Relaxed structures from a DFT study of Ga on C's site at the intrinsic stacking fault on (111) in C (Fd-3m)

They can include metastable forms, forms that only their symmetry keeps from distorting, and reference structures, such as a clean host or a free molecule. Many lattices were held, and may come from another functional. Learned potentials proposed many of the starting structures, and made any amorphous part.

A periodic cell with the fault and a point defect at one site (263 C and 1 Ga atoms, charge -1), relaxed in r2SCAN:
264
Lattice="7.5537 -4.3611 0 0 8.7223 0 0 0 22.6721" pbc="T T T"
C 6.294 -2.18 1.504
C 0.002 0.001 1.502
C 2.518 0 1.506
C 5.034 0.001 1.502
C 7.553 0 1.504
C 1.259 2.18 1.506
C 3.777 2.18 1.506
C 6.296 2.181 1.504
C 2.518 4.359 1.502
C 5.037 4.361 1.504
C 1.259 6.541 1.504
C 3.777 6.541 1.504
C 5.036 -2.908 2.018
C 1.259 -0.727 2.017
C 3.777 -0.727 2.017
C 6.291 -0.725 2.014
C 0 1.454 2.017
C 2.518 1.454 2.022
C 5.036 1.454 2.017
C 1.259 3.634 2.017
C 3.777 3.634 2.017
C 6.299 3.637 2.014
C 0 5.815 2.018
C 2.518 5.81 2.014
C 6.288 -0.723 3.548
C 6.301 3.638 3.548
C 2.518 5.807 3.548
C 5.036 -2.908 3.558
C 7.552 -2.906 3.556
C 3.776 -0.73 3.555
C 2.518 1.453 3.564
C 5.038 1.456 3.555
C 1.256 3.634 3.555
C 3.78 3.635 3.555
C 0 5.815 3.558
C 1.26 7.993 3.555
C 6.297 -3.632 4.07
C 5.033 -1.453 4.07
C 7.54 -1.446 4.056
C 1.258 0.726 4.075
C 3.778 0.726 4.075
C 6.293 0.729 4.07
C 2.518 2.909 4.075
C 5.05 2.915 4.056
C 1.258 5.085 4.07
C 3.778 5.085 4.07
C 0.003 7.269 4.07
C 2.518 7.252 4.056
C 6.296 -3.63 5.613
C 5.032 -1.455 5.613
C 7.534 -1.442 5.58
C 1.254 0.724 5.617
C 3.782 0.724 5.617
C 6.294 0.731 5.613
C 2.518 2.913 5.617
C 5.056 2.919 5.58
C 1.256 5.085 5.613
C 3.78 5.085 5.613
C 2.518 7.245 5.58
C 0.004 7.267 5.613
C 6.285 -2.176 6.124
C 0 0 6.131
C 2.518 -0.05 6.104
C 5.036 0 6.131
C 7.545 0.006 6.125
C 1.216 2.205 6.104
C 3.82 2.205 6.104
C 6.304 2.185 6.124
C 2.518 4.361 6.131
C 5.044 4.367 6.125
C 1.258 6.531 6.124
C 3.778 6.531 6.125
C 2.518 -0.223 7.597
C 1.066 2.292 7.597
C 3.97 2.292 7.597
C 6.259 -2.176 7.682
C 0.004 0.002 7.676
C 5.033 0.002 7.676
C 7.532 0.029 7.682
C 6.331 2.185 7.682
C 2.518 4.357 7.675
C 5.058 4.39 7.682
C 1.245 6.508 7.682
C 3.791 6.508 7.682
C 5.036 -2.908 8.19
C 7.507 -2.885 8.18
C 3.781 -0.779 8.18
C 6.283 -0.72 8.193
Ga 2.518 1.453 8.187
C 5.083 1.476 8.18
C 6.307 3.641 8.193
C 1.216 3.663 8.18
C 3.82 3.663 8.18
C 0 5.815 8.19
C 2.518 5.801 8.193
C 1.255 7.943 8.18
C 5.036 -2.908 9.741
C 7.553 -2.901 9.745
C 3.772 -0.731 9.745
C 6.289 -0.723 9.742
C 5.037 1.46 9.745
C 1.253 3.632 9.745
C 3.783 3.632 9.745
C 6.301 3.638 9.742
C 0 5.815 9.741
C 2.518 5.807 9.742
C 1.264 7.991 9.745
C 2.518 1.453 9.963
C 6.297 -3.631 10.261
C 5.032 -1.454 10.261
C 7.55 -1.452 10.263
C 1.255 0.724 10.314
C 3.782 0.724 10.314
C 6.293 0.73 10.261
C 2.518 2.913 10.314
C 5.04 2.909 10.263
C 1.257 5.084 10.261
C 3.779 5.084 10.261
C 0.004 7.268 10.261
C 2.518 7.264 10.263
C 2.518 -1.453 11.833
C 5.037 -1.456 11.831
C 6.298 0.727 11.831
C 0.001 2.907 11.833
C 5.035 2.907 11.833
C 7.553 2.905 11.831
C 1.258 5.09 11.831
C 3.778 5.09 11.83
C 6.293 5.088 11.831
C 1.24 0.715 11.864
C 3.797 0.715 11.864
C 2.518 2.93 11.864
C 5.036 -2.908 12.351
C 7.547 -2.909 12.365
C 3.782 -0.732 12.365
C 6.296 -0.728 12.352
C 2.518 1.454 12.375
C 5.043 1.452 12.365
C 1.257 3.64 12.365
C 3.779 3.64 12.365
C 6.294 3.633 12.352
C 0 5.814 12.351
C 2.518 5.816 12.352
C 1.255 7.99 12.365
C 5.036 -2.908 13.916
C 7.55 -2.906 13.923
C 3.778 -0.732 13.923
C 6.294 -0.727 13.916
C 2.518 1.453 13.926
C 5.041 1.455 13.923
C 1.256 3.637 13.923
C 3.781 3.637 13.923
C 6.296 3.634 13.917
C 0 5.814 13.916
C 2.518 5.814 13.916
C 1.259 7.991 13.923
C 6.294 -3.635 14.436
C 5.037 -1.455 14.436
C 7.552 -1.453 14.438
C 1.258 0.726 14.44
C 3.779 0.726 14.44
C 6.296 0.727 14.436
C 2.518 2.909 14.44
C 5.038 2.908 14.438
C 1.259 5.089 14.436
C 3.778 5.089 14.436
C 0 7.267 14.436
C 2.519 7.266 14.438
C 5.037 -1.455 15.973
C 1.258 0.726 15.974
C 3.778 0.726 15.974
C 6.296 0.726 15.973
C -0.001 2.908 15.974
C 2.518 2.908 15.974
C 5.037 2.908 15.974
C 1.259 5.089 15.973
C 3.777 5.089 15.973
C 6.294 5.087 15.973
C 0 7.268 15.973
C 2.518 7.267 15.974
C 3.778 -2.181 16.487
C 6.295 -2.181 16.487
C 2.518 -0.001 16.487
C 5.037 -0.001 16.487
C 1.259 2.181 16.487
C 3.778 2.181 16.487
C 6.295 2.18 16.487
C 0.001 4.361 16.487
C 2.518 4.362 16.486
C 5.036 4.361 16.487
C 1.259 6.541 16.487
C 0 8.721 16.487
C 3.777 -2.181 18.025
C 6.295 -2.181 18.025
C 0 -0.001 18.024
C 2.518 0 18.024
C 5.037 -0.001 18.024
C 1.259 2.18 18.024
C 3.778 2.18 18.024
C 6.295 2.18 18.025
C 0.001 4.361 18.025
C 2.518 4.361 18.024
C 5.036 4.361 18.025
C 1.259 6.541 18.025
C 5.036 -2.908 18.538
C 1.259 -0.727 18.537
C 3.777 -0.727 18.537
C 6.295 -0.727 18.537
C 0 1.453 18.537
C 2.518 1.453 18.537
C 5.036 1.453 18.537
C 1.259 3.634 18.537
C 3.777 3.634 18.537
C 6.295 3.634 18.537
C 0 5.814 18.538
C 2.518 5.815 18.538
C 5.036 -2.908 20.075
C 1.259 -0.727 20.075
C 3.777 -0.727 20.075
C 6.295 -0.727 20.075
C 0 1.453 20.075
C 2.518 1.453 20.075
C 5.036 1.453 20.075
C 1.259 3.634 20.075
C 3.777 3.634 20.075
C 6.295 3.634 20.075
C 0 5.814 20.075
C 2.518 5.815 20.075
C 6.295 -3.635 20.588
C 2.518 -1.454 20.588
C 5.036 -1.454 20.588
C 1.26 0.727 20.588
C 3.777 0.727 20.588
C 6.295 0.726 20.588
C 0 2.907 20.588
C 2.518 2.907 20.588
C 5.036 2.907 20.588
C 1.259 5.088 20.588
C 3.777 5.088 20.588
C 0 7.268 20.588
C 6.295 -3.635 22.126
C 2.518 -1.454 22.126
C 5.036 -1.454 22.126
C 1.259 0.727 22.126
C 3.777 0.727 22.125
C 6.295 0.727 22.126
C 0 2.907 22.126
C 2.518 2.907 22.125
C 5.036 2.907 22.126
C 1.259 5.088 22.126
C 3.777 5.088 22.126
C 0 7.268 22.126
C 3.777 -2.181 22.639
C 6.295 -2.181 22.639
C 0.001 0 22.638
C 2.518 0 22.639
C 5.035 0 22.638
C 1.26 2.18 22.639
C 3.777 2.18 22.639
C 6.295 2.18 22.639
C 0 4.361 22.639
C 2.518 4.36 22.638
C 5.036 4.361 22.639
C 1.259 6.541 22.639

A periodic cell with the fault and a point defect at one site (263 C and 1 Ga atoms, charge -1), relaxed in r2SCAN:
264
Lattice="7.5537 -4.3611 0 0 8.7223 0 0 0 22.6721" pbc="T T T"
C 2.518 -0.221 1.431
C 1.068 2.29 1.431
C 3.969 2.291 1.431
C 6.259 -2.177 1.514
C 0.004 0.001 1.507
C 5.033 0.001 1.507
C 7.533 0.028 1.514
C 6.331 2.184 1.514
C 2.518 4.357 1.507
C 5.058 4.39 1.514
C 1.245 6.508 1.514
C 3.792 6.508 1.514
C 5.036 -2.908 2.022
C 7.507 -2.886 2.012
C 3.782 -0.779 2.012
C 6.284 -0.721 2.025
Ga 2.519 1.453 2.032
C 5.083 1.475 2.012
C 6.307 3.641 2.025
C 1.217 3.663 2.012
C 3.82 3.663 2.012
C 0 5.814 2.022
C 2.518 5.801 2.025
C 1.255 7.943 2.012
C 5.036 -2.908 3.576
C 7.552 -2.902 3.578
C 3.774 -0.732 3.578
C 6.29 -0.724 3.574
C 5.038 1.459 3.578
C 1.254 3.633 3.578
C 3.783 3.633 3.578
C 6.301 3.637 3.574
C 0.001 5.814 3.576
C 2.518 5.808 3.574
C 1.263 7.99 3.578
C 2.518 1.453 3.815
C 6.297 -3.633 4.091
C 5.033 -1.454 4.091
C 7.55 -1.452 4.091
C 1.251 0.722 4.146
C 3.786 0.722 4.146
C 6.293 0.729 4.091
C 2.518 2.916 4.146
C 5.04 2.909 4.091
C 1.258 5.085 4.091
C 3.778 5.085 4.091
C 0.003 7.269 4.091
C 2.518 7.264 4.091
C 5.038 -1.455 5.639
C 7.552 -1.453 5.638
C 6.297 0.726 5.639
C 5.038 2.908 5.638
C 7.553 2.906 5.639
C 1.259 5.089 5.639
C 3.777 5.089 5.639
C 6.294 5.087 5.639
C 2.518 7.266 5.638
C 1.236 0.713 5.669
C 3.801 0.713 5.669
C 2.518 2.934 5.669
C 3.778 -2.181 6.151
C 6.295 -2.182 6.151
C 2.518 -0.006 6.162
C 5.046 -0.006 6.171
C 1.254 2.183 6.162
C 3.782 2.183 6.162
C 6.296 2.179 6.151
C 0.001 4.361 6.151
C 2.518 4.372 6.171
C 5.036 4.361 6.151
C 7.544 4.355 6.171
C 1.258 6.541 6.151
C 3.778 -2.181 7.694
C 6.295 -2.182 7.694
C 2.518 -0.003 7.697
C 5.043 -0.005 7.703
C 1.257 2.182 7.698
C 3.78 2.182 7.698
C 6.295 2.179 7.694
C 0.001 4.361 7.694
C 2.518 4.369 7.703
C 5.035 4.361 7.694
C 7.547 4.356 7.703
C 1.259 6.542 7.694
C 5.036 -2.908 8.207
C 7.552 -2.909 8.21
C 3.779 -0.729 8.21
C 6.298 -0.729 8.212
C 2.518 1.453 8.208
C 5.038 1.452 8.21
C 1.259 3.636 8.21
C 3.777 3.636 8.21
C 6.292 3.632 8.212
C 0 5.814 8.207
C 2.518 5.818 8.212
C 1.257 7.994 8.21
C 5.036 -2.908 9.745
C 7.553 -2.908 9.747
C 3.777 -0.728 9.746
C 6.297 -0.729 9.747
C 2.518 1.453 9.745
C 5.037 1.453 9.746
C 1.259 3.635 9.747
C 3.777 3.635 9.747
C 6.293 3.633 9.747
C 0 5.814 9.745
C 2.518 5.817 9.747
C 1.258 7.994 9.746
C 2.518 -1.454 10.265
C 5.037 -1.455 10.263
C 1.259 0.726 10.263
C 3.777 0.726 10.263
C 6.296 0.726 10.264
C 0.001 2.907 10.265
C 2.518 2.907 10.263
C 5.035 2.907 10.265
C 1.259 5.088 10.264
C 3.777 5.088 10.264
C 6.294 5.087 10.264
C -0.001 7.268 10.264
C 6.294 -3.635 11.823
C 2.518 -1.454 11.824
C 5.036 -1.454 11.823
C 1.259 0.726 11.823
C 3.777 0.726 11.823
C 6.295 0.726 11.823
C 0 2.907 11.824
C 2.518 2.907 11.823
C 5.036 2.907 11.824
C 1.259 5.088 11.824
C 3.777 5.088 11.823
C 0 7.268 11.823
C 5.036 -2.908 12.345
C 1.259 -0.727 12.345
C 3.777 -0.727 12.345
C 6.295 -0.727 12.345
C 0 1.453 12.345
C 2.518 1.453 12.344
C 5.036 1.453 12.345
C 1.259 3.634 12.345
C 3.777 3.634 12.345
C 6.295 3.634 12.345
C 0 5.815 12.345
C 2.518 5.815 12.345
C 5.036 -2.908 13.904
C 1.259 -0.727 13.904
C 3.777 -0.727 13.904
C 6.295 -0.727 13.904
C 0 1.453 13.904
C 2.518 1.453 13.903
C 5.036 1.453 13.904
C 1.259 3.634 13.904
C 3.777 3.634 13.904
C 6.295 3.634 13.904
C 0 5.814 13.904
C 2.518 5.815 13.904
C 6.295 -3.635 14.421
C 2.518 -1.454 14.422
C 5.036 -1.454 14.422
C 1.259 0.727 14.421
C 3.777 0.727 14.421
C 6.295 0.727 14.422
C 0 2.907 14.422
C 2.518 2.907 14.421
C 5.036 2.907 14.422
C 1.259 5.088 14.422
C 3.777 5.088 14.422
C 0 7.268 14.422
C 6.295 -3.635 15.957
C 2.518 -1.454 15.958
C 5.036 -1.454 15.958
C 1.259 0.727 15.957
C 3.777 0.727 15.958
C 6.295 0.727 15.958
C 0 2.907 15.958
C 2.518 2.907 15.957
C 5.036 2.907 15.958
C 1.259 5.087 15.958
C 3.777 5.087 15.958
C 0 7.268 15.958
C 3.777 -2.181 16.471
C 6.295 -2.181 16.471
C 0.001 0 16.47
C 2.518 0 16.471
C 5.035 0 16.47
C 1.259 2.18 16.471
C 3.777 2.18 16.472
C 6.295 2.18 16.471
C 0 4.361 16.471
C 2.518 4.36 16.47
C 5.036 4.361 16.471
C 1.259 6.541 16.471
C 6.294 -2.18 18.008
C 0.002 0.001 18.006
C 2.518 0 18.01
C 5.034 0.001 18.006
C 1.259 2.18 18.01
C 3.777 2.18 18.01
C 6.296 2.181 18.009
C -0.001 4.361 18.009
C 2.518 4.359 18.006
C 5.037 4.361 18.009
C 1.259 6.54 18.009
C 3.777 6.54 18.009
C 5.036 -2.908 18.523
C 1.259 -0.727 18.522
C 3.777 -0.727 18.522
C 6.291 -0.725 18.518
C 0 1.454 18.522
C 2.518 1.453 18.526
C 5.036 1.454 18.522
C 1.259 3.634 18.522
C 3.777 3.634 18.522
C 6.299 3.636 18.518
C 0 5.814 18.523
C 2.518 5.81 18.518
C 5.036 -2.908 20.062
C 7.552 -2.906 20.06
C 3.776 -0.73 20.06
C 6.289 -0.724 20.053
C 2.518 1.453 20.068
C 5.038 1.455 20.06
C 1.257 3.634 20.06
C 3.78 3.634 20.06
C 6.301 3.637 20.053
C 0 5.814 20.062
C 2.518 5.807 20.053
C 1.26 7.993 20.06
C 6.297 -3.633 20.574
C 5.033 -1.454 20.574
C 7.54 -1.446 20.561
C 1.258 0.726 20.58
C 3.778 0.726 20.58
C 6.293 0.728 20.574
C 2.518 2.908 20.58
C 5.05 2.915 20.561
C 1.258 5.085 20.574
C 3.778 5.085 20.574
C 0.003 7.269 20.574
C 2.518 7.252 20.561
C 6.296 -3.631 22.117
C 5.032 -1.456 22.117
C 7.535 -1.443 22.086
C 1.255 0.724 22.122
C 3.782 0.724 22.122
C 6.294 0.73 22.117
C 2.518 2.912 22.122
C 5.056 2.918 22.086
C 1.256 5.085 22.117
C 3.78 5.085 22.117
C 2.518 7.245 22.086
C 0.004 7.267 22.117
C 6.286 -2.177 22.629
C 0.001 0 22.635
C 2.518 -0.049 22.61
C 5.036 0 22.635
C 7.546 0.005 22.629
C 1.217 2.204 22.61
C 3.819 2.204 22.61
C 6.304 2.184 22.629
C 2.518 4.36 22.635
C 5.044 4.367 22.629
C 1.258 6.531 22.629
C 3.779 6.531 22.629

A periodic cell with the fault and a point defect at one site (263 C and 1 Ga atoms, charge -1), relaxed in r2SCAN:
264
Lattice="7.5537 -4.3611 0 0 8.7223 0 0 0 22.6721" pbc="T T T"
C 3.772 -2.177 1.519
C 6.29 -2.182 1.522
C 2.52 0.006 1.522
C 5.036 0 1.52
C 1.265 2.18 1.522
C 3.783 2.184 1.519
C 6.299 2.176 1.522
C 0.001 4.354 1.519
C 2.518 4.361 1.52
C 5.034 4.367 1.522
C 1.256 6.537 1.522
C 0.001 0 1.759
C 5.033 -2.905 2.035
C 3.776 -0.724 2.035
C 6.294 -0.729 2.035
C 2.522 1.456 2.035
C 5.039 1.454 2.035
C 1.261 3.632 2.035
C 3.779 3.637 2.035
C 0 5.811 2.035
C 2.516 5.816 2.035
C 1.268 -0.732 2.09
C 0.001 1.463 2.09
C 6.287 3.63 2.09
C 5.034 -2.906 3.582
C 1.283 -0.74 3.613
C 3.779 -0.727 3.583
C 6.295 -0.725 3.583
C 0.001 1.481 3.613
C 2.521 1.455 3.582
C 5.035 1.453 3.583
C 1.26 3.636 3.583
C 3.776 3.634 3.583
C 6.272 3.621 3.613
C 0.001 5.813 3.582
C 2.52 5.814 3.583
C 6.291 -3.631 4.106
C 2.528 -1.459 4.115
C 5.037 -1.453 4.095
C 1.265 0.73 4.106
C 3.778 0.726 4.095
C 6.294 0.727 4.095
C 0.001 2.919 4.115
C 2.518 2.908 4.095
C 5.026 2.902 4.115
C 1.26 5.088 4.095
C 3.777 5.087 4.095
C 0.001 7.263 4.106
C 6.293 -3.633 5.642
C 2.526 -1.458 5.647
C 5.037 -1.453 5.638
C 1.262 0.729 5.642
C 3.777 0.727 5.638
C 6.295 0.727 5.638
C 0.001 2.916 5.647
C 2.518 2.908 5.638
C 5.029 2.903 5.647
C 1.26 5.089 5.638
C 3.778 5.088 5.638
C 0.001 7.266 5.642
C 3.781 -2.182 6.156
C 6.295 -2.178 6.155
C 0.001 0 6.152
C 2.52 -0.001 6.155
C 5.036 0 6.151
C 1.26 2.183 6.155
C 3.774 2.179 6.156
C 6.294 2.179 6.155
C 0.001 4.365 6.156
C 2.518 4.361 6.151
C 5.034 4.36 6.155
C 1.261 6.541 6.155
C 3.78 -2.182 7.693
C 6.295 -2.18 7.692
C 0 0 7.69
C 2.519 0 7.692
C 5.036 0 7.691
C 1.26 2.182 7.692
C 3.775 2.179 7.693
C 6.295 2.18 7.692
C 0.001 4.364 7.693
C 2.518 4.361 7.691
C 5.035 4.361 7.692
C 1.26 6.541 7.692
C 5.037 -2.908 8.206
C 1.26 -0.727 8.204
C 3.778 -0.727 8.205
C 6.295 -0.726 8.205
C 0 1.454 8.204
C 2.518 1.454 8.206
C 5.036 1.453 8.205
C 1.259 3.635 8.205
C 3.777 3.634 8.205
C 6.295 3.634 8.204
C 0.001 5.816 8.206
C 2.519 5.815 8.205
C 5.037 -2.908 9.742
C 1.259 -0.727 9.741
C 3.778 -0.727 9.741
C 6.295 -0.726 9.741
C 0 1.454 9.741
C 2.518 1.454 9.742
C 5.036 1.454 9.741
C 1.259 3.635 9.741
C 3.777 3.634 9.741
C 6.295 3.634 9.741
C 0.001 5.815 9.742
C 2.519 5.815 9.741
C 6.295 -3.634 10.259
C 2.519 -1.454 10.258
C 5.036 -1.454 10.259
C 1.259 0.727 10.258
C 3.777 0.727 10.259
C 6.295 0.727 10.259
C 0 2.908 10.258
C 2.518 2.908 10.259
C 5.036 2.907 10.258
C 1.259 5.088 10.259
C 3.778 5.088 10.259
C 0.001 7.269 10.259
C 6.295 -3.634 11.818
C 2.518 -1.454 11.818
C 5.036 -1.454 11.818
C 1.259 0.727 11.818
C 3.777 0.727 11.818
C 6.295 0.727 11.818
C 0 2.907 11.818
C 2.518 2.907 11.818
C 5.036 2.907 11.818
C 1.259 5.088 11.818
C 3.777 5.088 11.818
C 0.001 7.269 11.818
C 5.036 -2.908 12.34
C 1.259 -0.727 12.339
C 3.778 -0.727 12.339
C 6.295 -0.727 12.339
C 0.001 1.453 12.339
C 2.518 1.454 12.34
C 5.036 1.454 12.339
C 1.259 3.634 12.339
C 3.777 3.634 12.339
C 6.296 3.634 12.339
C 0.001 5.815 12.34
C 2.518 5.815 12.339
C 5.036 -2.908 13.9
C 1.259 -0.727 13.899
C 3.777 -0.727 13.899
C 6.295 -0.727 13.899
C 0.001 1.453 13.899
C 2.518 1.454 13.9
C 5.037 1.454 13.899
C 1.259 3.634 13.899
C 3.778 3.634 13.899
C 6.296 3.634 13.899
C 0.001 5.815 13.9
C 2.518 5.815 13.899
C 6.296 -3.635 14.417
C 2.517 -1.453 14.415
C 5.036 -1.454 14.417
C 1.259 0.727 14.417
C 3.778 0.727 14.416
C 6.295 0.726 14.417
C 0.001 2.906 14.415
C 2.519 2.907 14.416
C 5.037 2.908 14.415
C 1.26 5.088 14.416
C 3.777 5.088 14.416
C 0.001 7.269 14.417
C 6.295 -3.634 15.955
C 2.517 -1.453 15.95
C 5.035 -1.453 15.953
C 1.259 0.727 15.955
C 3.778 0.727 15.953
C 6.295 0.726 15.953
C 0 2.906 15.95
C 2.519 2.908 15.953
C 5.038 2.908 15.95
C 1.259 5.087 15.953
C 3.777 5.088 15.953
C 0.001 7.269 15.955
C 3.773 -2.178 16.463
C 6.295 -2.181 16.466
C 0 0 16.471
C 2.518 0 16.466
C 5.036 0 16.467
C 1.259 2.18 16.466
C 3.782 2.183 16.463
C 6.295 2.18 16.466
C 0.001 4.356 16.463
C 2.518 4.361 16.467
C 5.036 4.361 16.466
C 1.259 6.542 16.466
C 3.771 -2.177 17.997
C 6.293 -2.18 18.004
C 0.001 0 18.013
C 2.52 0.002 18.004
C 5.036 0 18.006
C 1.262 2.181 18.004
C 3.784 2.184 17.997
C 6.296 2.178 18.004
C 0 4.353 17.997
C 2.518 4.361 18.006
C 5.035 4.363 18.004
C 1.258 6.539 18.004
C 5.022 -2.9 18.505
C 1.261 -0.728 18.524
C 3.775 -0.725 18.519
C 6.294 -0.73 18.519
C 0 1.455 18.524
C 2.532 1.462 18.505
C 5.039 1.454 18.519
C 1.26 3.632 18.519
C 3.779 3.636 18.519
C 6.294 3.634 18.524
C 0.001 5.799 18.505
C 2.516 5.815 18.519
C 5.017 -2.896 20.03
C 2.538 1.465 20.03
C 0 5.792 20.03
C 1.264 -0.73 20.066
C 3.777 -0.723 20.062
C 6.292 -0.73 20.062
C 0.001 1.459 20.066
C 5.04 1.452 20.062
C 1.263 3.631 20.062
C 3.778 3.638 20.062
C 6.291 3.631 20.066
C 2.514 5.814 20.062
C 6.253 -3.61 20.554
C 2.518 -1.454 20.579
C 5.028 -1.448 20.573
C 3.787 0.731 20.573
C 6.294 0.717 20.573
C 1.302 0.751 20.554
C 0 2.907 20.579
C 2.526 2.913 20.573
C 5.036 2.908 20.579
C 1.261 5.078 20.573
C 3.768 5.092 20.573
C 0.001 7.22 20.554
C 6.104 -3.524 22.047
C 1.451 0.837 22.047
C 0.001 7.047 22.047
C 2.515 -1.452 22.124
C 5.015 -1.425 22.13
C 3.813 0.731 22.13
C 6.281 0.693 22.13
C 0.001 2.904 22.123
C 2.54 2.937 22.13
C 5.039 2.909 22.124
C 1.274 5.055 22.13
C 3.741 5.092 22.13
C 3.766 -2.174 22.641
C 6.253 -2.151 22.628
Ga 0.001 0 22.649
C 2.565 0.022 22.628
C 5.036 0 22.639
C 6.291 2.129 22.628
C 1.302 2.21 22.628
C 3.789 2.188 22.641
C 0 4.348 22.641
C 2.518 4.361 22.639
C 4.989 4.384 22.628
C 1.264 6.49 22.628
